Relaxed crystal structures

Sc3SiC3 (Cmcm), relaxed in r2SCAN:
{"group": "Cmcm", "cell": {"a": 8.156, "b": 9.812, "c": 4.639}, "sites": [["Sc", "4c", 0, 0.1062, 0.25], ["Sc", "8g", 0.2267, 0.3796, 0.25], ["Si", "4c", 0, 0.6918, 0.25], ["C", "4c", 0, 0.8836, 0.25], ["C", "8g", 0.2115, 0.6233, 0.25]]}
